Relaxed structures from a DFT study of the aqueous equilibrium [Hf(C2O4)(OH)2(H2O)3] ⇌ [Hf(C2O4)(OH)3(H2O)]⁻ + H2O + H⁺; ligand, in any protonation state: oxalate

They can include metastable forms and fragments. Learned potentials proposed many of the starting structures.

A dissolved species (2 C, 8 H, 1 Hf and 9 O atoms, singlet), relaxed in B3LYP-D4 in a continuum of water:
20
pbc="F F F"
Hf -0.521 0.105 0.203
O 0.605 1.882 0.798
C 1.866 1.837 1.061
O 2.563 2.781 1.418
C 2.468 0.411 0.881
O 1.588 -0.451 0.508
O 3.658 0.19 1.087
O 0.312 0.35 -1.914
O -1.89 1.585 -0.059
O -0.218 -2.16 -0.226
O -2.313 -0.786 -0.938
O -1.091 -0.429 2.035
H -0.296 0.402 -2.67
H 1.067 -0.189 -2.201
H -1.64 2.478 0.217
H -0.905 -2.788 0.051
H 0.62 -2.485 0.144
H -2.915 -0.099 -1.27
H -2.211 -1.443 -1.646
H -0.747 -1.191 2.52

A dissolved species (2 C, 6 H, 1 Hf and 8 O atoms, singlet), relaxed in B3LYP-D4 in a continuum of water:
17
pbc="F F F"
Hf 0.036 -0.28 -0.669
O 0.411 -1.696 0.882
C -0.148 -1.579 2.044
O 0.007 -2.334 2.994
C -1.089 -0.332 2.145
O -1.128 0.353 1.051
O -1.7 -0.085 3.177
O 1.634 -0.792 -1.706
O -0.635 1.588 -1.708
O -1.395 -1.23 -1.641
O 1.454 1.254 0.28
H 2.588 -0.873 -1.584
H -0.394 2.467 -1.372
H -1.542 1.649 -2.053
H -1.42 -1.691 -2.49
H 2.192 1.634 -0.224
H 1.129 1.95 0.875

A dissolved species (2 C, 6 H, 1 Hf and 8 O atoms, singlet), relaxed in B3LYP-D4 in a continuum of water:
17
pbc="F F F"
Hf 0.585 0.131 -0.448
O -1.414 -0.675 -0.148
C -1.581 -1.735 0.568
O -2.647 -2.285 0.815
C -0.234 -2.304 1.129
O 0.797 -1.606 0.769
O -0.211 -3.307 1.829
O 2.342 0.889 0.04
O 0.96 -0.652 -2.217
O -0.137 1.335 1.371
O -0.395 1.848 -1.488
H 1.673 -0.571 -2.864
H -1.082 1.438 1.571
H 2.792 1.166 0.848
H -1.009 2.437 -1.018
H -0.741 1.731 -2.389
H 0.301 2.161 1.633

A dissolved species (2 C, 10 H, 1 Hf and 10 O atoms, singlet), relaxed in B3LYP-D4 in a continuum of water:
23
pbc="F F F"
Hf -0.028 0.171 0.086
O 0.528 -0.551 -1.941
C 0.682 -1.801 -2.167
O 0.998 -2.317 -3.241
C 0.426 -2.683 -0.907
O 0.108 -1.992 0.134
O 0.53 -3.906 -0.952
O -1.729 -0.479 1.6
O 1.996 0.543 0.145
O 0.788 -0.302 2.264
O -1.861 0.324 -0.83
O 0.179 2.127 -1.212
O -0.359 2.061 1.377
H -1.93 0.477 -1.781
H 0.62 -1.204 2.585
H -0.882 2.002 2.192
H -0.383 2.193 -2.001
H -2.584 -0.217 1.219
H 2.491 0.748 -0.659
H -1.731 -0.177 2.522
H 1.072 2.376 -1.498
H -0.684 2.835 0.889
H 1.754 -0.228 2.176

A dissolved species (2 C, 8 H, 1 Hf and 9 O atoms, singlet), relaxed in B3LYP-D4 in a continuum of water:
20
pbc="F F F"
Hf -0.083 -0.174 0.948
O 1.991 -0.935 -3.809
C 1.593 -0.605 -2.703
O 1.776 0.594 -2.229
C 0.84 -1.667 -1.829
O 0.643 -1.374 -0.595
O 0.512 -2.718 -2.366
O -1.747 0.387 -0.58
O 1.287 -0.691 2.276
O -0.88 1.52 2.205
O -1.673 -1.236 1.615
O 0.91 1.382 -0.025
H 1.386 0.862 -1.282
H -2.683 0.289 -0.342
H -1.673 1.21 -1.09
H 1.291 -1.288 3.035
H -0.702 2.441 1.95
H -1.799 1.484 2.519
H -1.612 -1.781 2.412
H 0.623 2.301 -0.109

A dissolved species with 12 outer waters (2 C, 32 H, 1 Hf and 21 O atoms, singlet), relaxed in B3LYP-D4 in a continuum of water:
56
pbc="F F F"
Hf -0.962 -1.031 -0.131
O -0.493 0.87 -1.179
C -1.275 1.351 -2.077
O -1.132 2.431 -2.653
C -2.473 0.417 -2.402
O -2.465 -0.657 -1.696
O -3.303 0.723 -3.253
O 0.811 -0.035 0.934
O -2.056 -0.073 1.281
O 0.453 -1.748 -1.705
O 0.157 -2.556 1.126
O -2.152 -2.713 -0.11
H -0.077 -3.498 0.956
H -1.738 0.775 1.669
H -2.933 -2.662 -0.679
H 0.79 -2.693 -1.697
H 0.754 -0.111 1.926
H 0.956 0.933 0.76
H 1.2 -1.145 -1.932
H 1.146 -2.499 1.073
O -0.778 -4.922 0.139
H -1.488 -4.233 -0.013
H -1.189 -5.672 0.592
O 2.166 0.406 -1.969
H 2.743 0.319 -1.194
H 1.344 0.811 -1.618
O 3.048 2.761 -3.181
H 3.946 2.968 -2.878
H 2.855 1.866 -2.817
O 1.187 -4.294 -1.676
H 0.535 -4.671 -1.04
H 2.053 -4.435 -1.263
O 1.012 3.856 -1.659
H 0.231 3.388 -2.045
H 1.777 3.555 -2.207
O 2.805 -2.003 0.838
H 3.105 -2.284 -0.041
H 2.422 -1.113 0.701
O -0.95 2.191 2.547
H -0.452 1.566 3.111
H -0.278 2.486 1.896
O -1.909 -1.452 3.646
H -2.057 -1.035 2.76
H -1.815 -2.399 3.461
O 0.451 -0.077 3.6
H -0.326 -0.671 3.761
H 1.129 -0.326 4.246
O 1.18 2.634 0.754
H 1.145 3.1 -0.125
H 1.978 2.96 1.196
O 0.761 6.602 -1.602
H 0.964 6.854 -0.689
H 0.85 5.618 -1.614
O -4.772 -0.072 1.065
H -3.786 -0.072 1.156
H -5.098 -0.286 1.951

A dissolved species with 12 outer waters (2 C, 32 H, 1 Hf and 21 O atoms, singlet), relaxed in B3LYP-D4 in a continuum of water:
56
pbc="F F F"
Hf -1.475 0.153 -0.18
O -0.915 2.261 -0.434
C -1.648 3.083 -1.083
O -1.336 4.237 -1.393
C -3.025 2.48 -1.483
O -3.131 1.241 -1.158
O -3.88 3.16 -2.046
O 0.693 0.433 0.61
O -2.032 0.574 1.712
O -0.501 0.103 -2.159
O -0.478 -1.834 0.148
O -2.979 -1.272 -0.432
H -1.031 -2.598 0.43
H -1.517 1.19 2.269
H -3.854 -0.897 -0.609
H -0.336 -0.769 -2.633
H 0.815 -0.035 1.478
H 0.985 1.363 0.783
H 0.256 0.726 -2.372
H 0.333 -2.172 -0.319
O -1.715 -1.65 3.286
H -1.943 -2.402 2.706
H -1.944 -0.858 2.737
O 1.5 4.033 -1.181
H 0.545 4.238 -1.281
H 1.56 3.697 -0.263
O 1.613 2.884 1.422
H 1.02 2.779 2.205
H 2.513 2.778 1.767
O -2.584 -3.093 -2.429
H -2.738 -2.441 -1.696
H -2.594 -3.96 -1.996
O 5.314 0.142 0.11
H 5.483 1.077 0.31
H 5.443 -0.315 0.956
O -0.126 -2.249 -3.298
H 0.542 -2.58 -2.66
H -0.982 -2.653 -3.011
O -0.127 2.013 3.351
H 0.276 1.122 3.471
H -0.292 2.352 4.243
O 1.608 1.642 -2.655
H 1.584 2.486 -2.143
H 2.221 1.057 -2.157
O 0.793 -0.601 3.107
H 1.522 -1.097 3.508
H -0.029 -1.144 3.235
O 1.669 -2.68 -1.216
H 2.26 -1.882 -1.181
H 2.189 -3.428 -0.887
O 2.839 -0.264 -1.036
H 3.708 -0.12 -0.593
H 2.151 -0.02 -0.378
O -2.492 -3.377 1.137
H -2.918 -2.681 0.569
H -2.809 -4.232 0.812

A dissolved species with 12 outer waters (2 C, 34 H, 1 Hf and 22 O atoms, singlet), relaxed in B3LYP-D4 in a continuum of water:
59
pbc="F F F"
Hf -0.599 -0.292 0.613
O 0.034 1.531 1.759
C -0.424 2.685 1.48
O -0.035 3.755 1.968
C -1.563 2.65 0.422
O -1.797 1.474 -0.02
O -2.151 3.68 0.078
O 1.467 0.457 -0.18
O 0.075 -2.221 0.098
O -0.708 -0.188 -1.672
O 0.923 -0.867 2.286
O -1.814 -0.557 2.256
O -2.554 -1.283 -0.129
H 2.117 0.664 0.544
H 1.898 -0.244 -0.73
H -0.472 -2.689 -0.56
H -0.706 0.678 -2.15
H -0.261 -0.835 -2.263
H 1.116 -1.826 2.387
H 1.775 -0.374 2.309
H -1.506 -0.067 3.032
H -2.973 -1.958 0.471
H -2.393 -1.775 -0.963
O -1.716 6.339 0.729
H -0.998 6.409 1.375
H -1.801 5.372 0.563
O 0.482 -1.91 -3.485
H 1.294 -1.967 -2.937
H 0.608 -1.147 -4.102
O -1.754 -3.089 3.255
H -0.886 -3.451 2.984
H -1.729 -2.148 2.933
O 2.267 -1.856 -1.38
H 1.525 -2.141 -0.772
H 3.064 -2.319 -1.083
O -1.633 -3.077 -2.095
H -0.966 -2.783 -2.753
H -1.93 -3.954 -2.377
O 0.598 0.357 -5.033
H 1.481 0.67 -5.282
H 0.251 1.038 -4.41
O 2.506 3.314 2.993
H 1.58 3.502 2.703
H 2.471 3.313 3.962
O -0.466 2.074 -3.131
H 0.171 2.557 -2.541
H -1.216 2.671 -3.274
O -3.68 -3.263 1.341
H -2.997 -3.378 2.05
H -3.64 -4.074 0.812
O 3.03 0.855 1.972
H 3.986 0.7 1.955
H 2.89 1.753 2.38
O 1.288 3.004 -1.322
H 2.165 3.252 -1.649
H 1.406 2.114 -0.919
O 0.824 -3.613 2.184
H 0.559 -3.251 1.287
H 1.517 -4.271 2.03

A dissolved species with 12 outer waters (2 C, 34 H, 1 Hf and 22 O atoms, singlet), relaxed in B3LYP-D4 in a continuum of water:
59
pbc="F F F"
Hf -0.111 0.12 0.214
O 0.429 1.588 1.842
C -0.02 2.777 1.835
O 0.309 3.683 2.614
C -1.058 3.043 0.711
O -1.221 2.033 -0.075
O -1.635 4.123 0.621
O 1.843 1.068 -0.345
O 0.401 -1.761 -0.6
O -0.063 0.638 -2.112
O 1.465 -0.783 1.696
O -1.269 -0.554 1.803
O -2.139 -0.51 -0.624
H 2.515 1.183 0.372
H 2.337 1.028 -1.212
H -0.337 -2.222 -1.023
H -0.923 0.578 -2.6
H 0.538 0.007 -2.573
H 1.806 -1.682 1.49
H 2.247 -0.209 1.877
H -0.815 -0.417 2.647
H -2.418 -1.463 -0.512
H -2.392 -0.268 -1.544
O -2.547 0.464 -3.121
H -2.898 1.372 -2.923
H -2.88 0.187 -3.987
O -3.56 0.885 2.18
H -2.741 0.345 2.032
H -4.055 0.4 2.855
O -2.905 -3.057 -0.388
H -2.595 -3.228 0.544
H -2.362 -3.631 -0.949
O 1.898 -3.348 0.825
H 1.335 -2.864 0.148
H 2.69 -3.66 0.362
O 2.859 3.122 3.536
H 1.922 3.331 3.3
H 2.825 2.822 4.457
O 0.212 -4.729 2.468
H 0.056 -5.621 2.123
H 0.869 -4.325 1.85
O -2.057 -3.139 2.148
H -1.732 -2.207 2.05
H -1.252 -3.693 2.268
O -3.032 2.86 -2.082
H -3.889 3.019 -1.66
H -2.429 2.606 -1.346
O 3.449 1.095 1.83
H 3.292 1.833 2.479
H 4.406 0.949 1.797
O 1.159 2.923 -3.203
H 0.604 2.223 -2.794
H 0.782 3.057 -4.086
O 3.165 1.038 -2.666
H 2.785 0.184 -2.963
H 2.591 1.725 -3.07
O 1.739 -1.33 -2.905
H 1.355 -1.637 -2.04
H 1.453 -1.972 -3.572

A dissolved species (2 C, 5 H, 1 Hf and 8 O atoms, charge -1, singlet), relaxed in B3LYP-D4 in a continuum of water:
16
pbc="F F F"
Hf 0.615 -0.689 -0.289
O 0.716 1.477 0.068
C -0.296 2.235 -0.163
O -0.341 3.454 -0.005
C -1.545 1.454 -0.695
O -1.345 0.188 -0.801
O -2.585 2.049 -0.968
O 2.208 -1.141 0.861
O 1.555 -0.511 -2.06
O -0.449 -0.618 1.808
O -0.186 -2.503 -0.641
H -0.228 -1.322 2.439
H -1.095 -2.701 -0.901
H 2.271 -1.056 1.822
H 2.124 0.24 -2.277
H -1.418 -0.556 1.803

A dissolved species (2 C, 7 H, 1 Hf and 9 O atoms, charge -1, singlet), relaxed in B3LYP-D4 in a continuum of water:
19
pbc="F F F"
Hf -0.143 -0.191 0.38
O 0.916 0.59 -1.43
C 1.767 1.544 -1.342
O 2.409 2.039 -2.27
C 1.943 2.066 0.118
O 1.204 1.446 0.968
O 2.724 2.981 0.372
O -0.769 -1.48 -1.532
O -0.475 -0.058 2.398
O -1.703 0.994 -0.273
O 1.276 -1.666 0.489
O -1.76 -1.793 0.955
H -0.248 -1.142 -2.281
H 0.05 0.591 2.884
H -2.084 -1.602 1.851
H 1.565 -2.251 -0.224
H -2.426 1.191 0.339
H -2.551 -1.882 0.398
H -1.696 -1.373 -1.801

A dissolved species (2 C, 3 H, 1 Hf and 7 O atoms, charge -1, singlet), relaxed in B3LYP-D4 in a continuum of water:
13
pbc="F F F"
Hf 0.861 -0.083 0.044
O -0.608 1.534 0.06
C -1.872 1.294 -0.023
O -2.773 2.126 -0.016
C -2.186 -0.235 -0.141
O -1.123 -0.969 -0.123
O -3.34 -0.638 -0.237
O 1.77 0.686 -1.558
O 1.669 0.634 1.728
O 1.561 -1.943 0.054
H 2.497 0.251 -2.026
H 2.361 0.173 2.224
H 1.183 -2.831 0.014

A dissolved species (2 C, 5 H, 1 Hf and 8 O atoms, charge -1, singlet), relaxed in B3LYP-D4 in a continuum of water:
16
pbc="F F F"
Hf 0.682 -0.54 -0.339
O 0.703 1.546 0.355
C -0.332 2.298 0.224
O -0.425 3.473 0.572
C -1.543 1.569 -0.452
O -1.293 0.345 -0.759
O -2.603 2.162 -0.643
O 2.269 -1.101 0.769
O 1.657 -0.012 -2.015
O -0.437 -0.826 1.722
O -0.052 -2.313 -0.944
H -0.218 -1.63 2.221
H -0.939 -2.492 -1.284
H 2.311 -1.191 1.73
H 1.627 -0.498 -2.85
H -1.407 -0.789 1.693

A dissolved species (2 C, 5 H, 1 Hf and 8 O atoms, charge -1, singlet), relaxed in B3LYP-D4 in a continuum of water:
16
pbc="F F F"
Hf 0.459 0.295 -0.802
O -1.627 -0.24 -0.279
C -2.09 0.013 0.892
O -3.226 -0.235 1.296
C -1.047 0.704 1.835
O 0.098 0.889 1.276
O -1.349 1.015 2.984
O 2.462 0.531 -0.675
O 0.265 -0.802 -2.477
O 0.038 2.1 -1.575
O 0.817 -1.748 0.304
H 3.058 -0.041 -0.173
H -0.468 -1.387 -2.709
H 0.101 2.93 -1.082
H 1.009 -1.693 1.255
H 1.5 -2.328 -0.07

A dissolved species (2 C, 7 H, 1 Hf and 9 O atoms, charge -1, singlet), relaxed in B3LYP-D4 in a continuum of water:
19
pbc="F F F"
Hf -0.96 0.836 0.474
O -0.24 -0.133 -1.318
C 0.518 -1.148 -1.551
O 0.206 -2.322 -1.304
C 1.932 -0.819 -2.077
O 2.292 -1.307 -3.166
O 2.616 -0.08 -1.306
O -1.019 1.294 2.429
O -2.927 0.544 0.162
O -0.871 2.677 -0.319
O 1.306 0.762 0.808
O -0.911 -1.412 1.105
H -0.626 -2.004 0.372
H 1.67 0.383 1.622
H -0.267 1.329 3.035
H -0.826 2.876 -1.264
H -3.403 -0.267 0.389
H -0.369 -1.649 1.875
H 1.877 0.44 0.036

A dissolved species (2 C, 3 H, 1 Hf and 7 O atoms, charge -1, singlet), relaxed in B3LYP-D4 in a continuum of water:
13
pbc="F F F"
Hf 0.353 0.609 -0.313
O -1.494 0.03 0.729
C -1.702 -1.191 1.083
O -2.695 -1.624 1.66
C -0.519 -2.141 0.697
O 0.446 -1.524 0.097
O -0.556 -3.337 0.96
O -0.633 1.299 -1.897
O 0.654 2.061 1.021
O 2.217 0.35 -1.021
H -0.235 1.716 -2.673
H 1.406 2.67 1.012
H 2.756 1.081 -1.355

A dissolved species with 12 outer waters (2 C, 29 H, 1 Hf and 20 O atoms, charge -1, singlet), relaxed in B3LYP-D4 in a continuum of water:
52
pbc="F F F"
Hf 0.852 0.108 -0.039
O 1.284 2.223 0.401
C 0.392 3.138 0.231
O 0.54 4.339 0.427
C -0.979 2.572 -0.256
O -0.959 1.31 -0.491
O -1.957 3.313 -0.365
O 2.54 -0.496 0.853
O 1.568 0.315 -1.946
O -0.174 0.106 1.97
O -0.094 -1.653 -0.457
H 0.108 -0.613 2.592
H -1.032 -1.845 -0.241
H 2.808 -0.358 1.783
H 1.303 -0.367 -2.59
H -1.176 0.129 1.992
O -4.207 1.777 0.33
H -3.493 2.398 0.063
H -4.229 1.144 -0.411
O 1.575 -3.195 1.208
H 0.857 -2.89 0.607
H 2.206 -2.451 1.113
O 2.687 2.465 2.889
H 2.779 1.537 3.188
H 2.254 2.396 2.015
O 2.966 -0.247 3.647
H 3.745 -0.649 4.059
H 2.228 -0.887 3.775
O 0.788 -1.917 3.495
H 0.267 -2.416 4.142
H 1.009 -2.542 2.758
O -3.111 0.015 -1.728
H -2.824 -0.33 -2.609
H -2.337 0.507 -1.375
O 0.179 -1.95 -3.12
H 0.062 -1.966 -2.13
H 0.534 -2.819 -3.362
O -2.835 -0.009 2.028
H -2.924 -0.804 1.454
H -3.301 0.692 1.515
O -2.827 -1.969 0.072
H -3.053 -1.322 -0.65
H -3.365 -2.758 -0.087
O -2.193 -1.026 -4.111
H -1.341 -1.433 -3.811
H -2.74 -1.772 -4.399
O 0.837 2.71 -3.087
H 1.115 1.857 -2.672
H 1.654 3.084 -3.446
O 4.221 0.97 -2.058
H 3.264 0.719 -2.021
H 4.529 0.86 -1.146

A dissolved species with 12 outer waters (2 C, 29 H, 1 Hf and 20 O atoms, charge -1, singlet), relaxed in B3LYP-D4 in a continuum of water:
52
pbc="F F F"
Hf 0.737 -0.428 0.46
O 0.594 1.443 1.603
C -0.231 2.373 1.273
O -0.35 3.46 1.833
C -1.114 1.994 0.044
O -0.803 0.858 -0.469
O -2.008 2.741 -0.35
O 1.897 -1.307 1.873
O 2.251 0.324 -0.68
O -1.036 -1.148 1.605
O 0.308 -1.896 -0.917
H -1.01 -2.104 1.915
H -0.617 -2.009 -1.181
H 2.826 -1.046 1.962
H 2.427 -0.076 -1.548
H -1.951 -0.984 1.235
O 0.696 -4.379 0.195
H 0.32 -5.029 -0.416
H 0.599 -3.506 -0.263
O -3.953 0.946 -1.39
H -3.625 0.578 -2.244
H -3.309 1.647 -1.156
O 3.079 1.958 2.906
H 2.172 1.839 2.56
H 3.644 1.615 2.177
O -0.812 -3.665 2.407
H -0.309 -4.028 1.638
H -0.119 -3.48 3.084
O 4.501 0.898 0.728
H 5.002 1.569 0.241
H 3.713 0.699 0.158
O -3.511 -0.755 0.698
H -3.948 -1.594 0.49
H -3.666 -0.174 -0.094
O 1.518 -1.085 -3.209
H 1.09 -1.524 -2.429
H 1.638 -1.778 -3.874
O -1.965 5.66 1.234
H -2.541 5.452 0.483
H -1.442 4.84 1.371
O 1.264 -2.815 4.02
H 0.97 -2.227 4.732
H 1.519 -2.21 3.272
O -0.44 0.902 -3.243
H -0.626 0.869 -2.28
H 0.252 0.212 -3.37
O 1.558 2.766 -1.899
H 1.833 1.974 -1.386
H 0.881 2.406 -2.5
O -2.958 -0.031 -3.803
H -2.015 0.253 -3.694
H -2.928 -1 -3.806

A dissolved species with 12 outer waters (2 C, 31 H, 1 Hf and 21 O atoms, charge -1, singlet), relaxed in B3LYP-D4 in a continuum of water:
55
pbc="F F F"
Hf -0.261 0.318 -0.273
O 1.159 1.003 -1.827
C 1.921 2.019 -1.654
O 2.73 2.47 -2.464
C 1.729 2.674 -0.256
O 0.848 2.08 0.458
O 2.381 3.664 0.087
O -0.553 -0.874 -2.243
O -0.869 0.519 1.704
O -1.766 1.559 -1.063
O 1.148 -1.106 0.259
O -1.91 -1.29 -0.057
H -0.513 -0.371 -3.115
H -0.219 0.9 2.334
H -2.137 -1.54 0.87
H 1.541 -1.666 -0.437
H -2.188 2.105 -0.373
H -2.748 -1.014 -0.51
H -1.34 -1.438 -2.286
O 0.319 -3.056 1.917
H 0.615 -2.302 1.334
H -0.531 -2.743 2.291
O -1.993 -1.644 2.638
H -1.593 -0.739 2.458
H -2.762 -1.511 3.211
O -2.764 2.492 1.557
H -2.116 1.753 1.693
H -3.633 2.09 1.704
O 1.1 1.344 3.563
H 1.761 0.72 3.163
H 0.898 0.968 4.432
O 1.494 -2.916 -2.002
H 0.818 -2.258 -2.254
H 1 -3.568 -1.454
O 0.114 -4.674 -0.309
H -0.816 -4.739 -0.572
H 0.106 -4.153 0.532
O 2.799 -0.404 2.325
H 2.748 -1.21 2.886
H 2.25 -0.636 1.533
O -1.292 2.802 -3.367
H -1.511 2.392 -2.48
H -2.129 3.158 -3.699
O 4.465 5.021 -1.142
H 3.717 4.487 -0.789
H 4.658 4.622 -2.003
O -3.795 -0.132 -1.6
H -4.609 0.205 -1.196
H -3.125 0.598 -1.492
O 2.347 -2.796 3.752
H 1.567 -2.958 3.164
H 1.971 -2.625 4.628
O -0.558 0.466 -4.516
H -0.809 1.371 -4.188
H 0.339 0.563 -4.871

A dissolved species with 12 outer waters (2 C, 31 H, 1 Hf and 21 O atoms, charge -1, singlet), relaxed in B3LYP-D4 in a continuum of water:
55
pbc="F F F"
Hf 0.092 0.076 1.094
O 1.212 0.488 -0.778
C 2.216 1.271 -0.797
O 2.831 1.622 -1.815
C 2.622 1.791 0.609
O 1.829 1.377 1.53
O 3.602 2.517 0.762
O -0.904 -0.99 -0.691
O 0.005 0.424 3.148
O -1.125 1.688 0.566
O 1.197 -1.684 1.295
O -1.747 -1.023 1.819
H -0.859 -0.496 -1.563
H 0.787 0.868 3.505
H -1.844 -1.287 2.768
H 1.38 -2.232 0.517
H -1.557 2.093 1.342
H -2.599 -1.073 1.334
H -1.862 -1.191 -0.578
O 0.313 -3.236 -1.806
H -0.039 -4.053 -1.422
H -0.103 -2.511 -1.287
O -1.999 2.304 3.322
H -1.302 1.601 3.36
H -2.829 1.837 3.5
O -0.811 -2.388 -4.2
H -1.645 -2.855 -4.359
H -0.434 -2.801 -3.386
O 1.117 1.533 -4.002
H 0.905 2.462 -4.175
H 1.766 1.557 -3.26
O 0.546 -3.38 3.323
H 0.138 -4.162 2.921
H 0.777 -2.789 2.558
O 4.784 3.573 -2.19
H 4.856 3.569 -3.156
H 4.105 2.89 -1.991
O 3.584 -1.299 2.58
H 2.722 -1.444 2.115
H 3.789 -2.154 2.984
O -2.996 1.378 -1.381
H -2.455 1.014 -2.111
H -2.326 1.544 -0.665
O -3.6 -0.96 -0.15
H -3.579 -0.097 -0.644
H -4.294 -1.505 -0.549
O 0.015 3.631 -0.958
H -0.723 4.164 -1.285
H -0.41 2.931 -0.399
O -1.074 0.136 -3.096
H -0.298 0.66 -3.415
H -1.044 -0.716 -3.594
O -1.287 -1.574 4.416
H -0.695 -2.318 4.156
H -0.749 -0.779 4.174
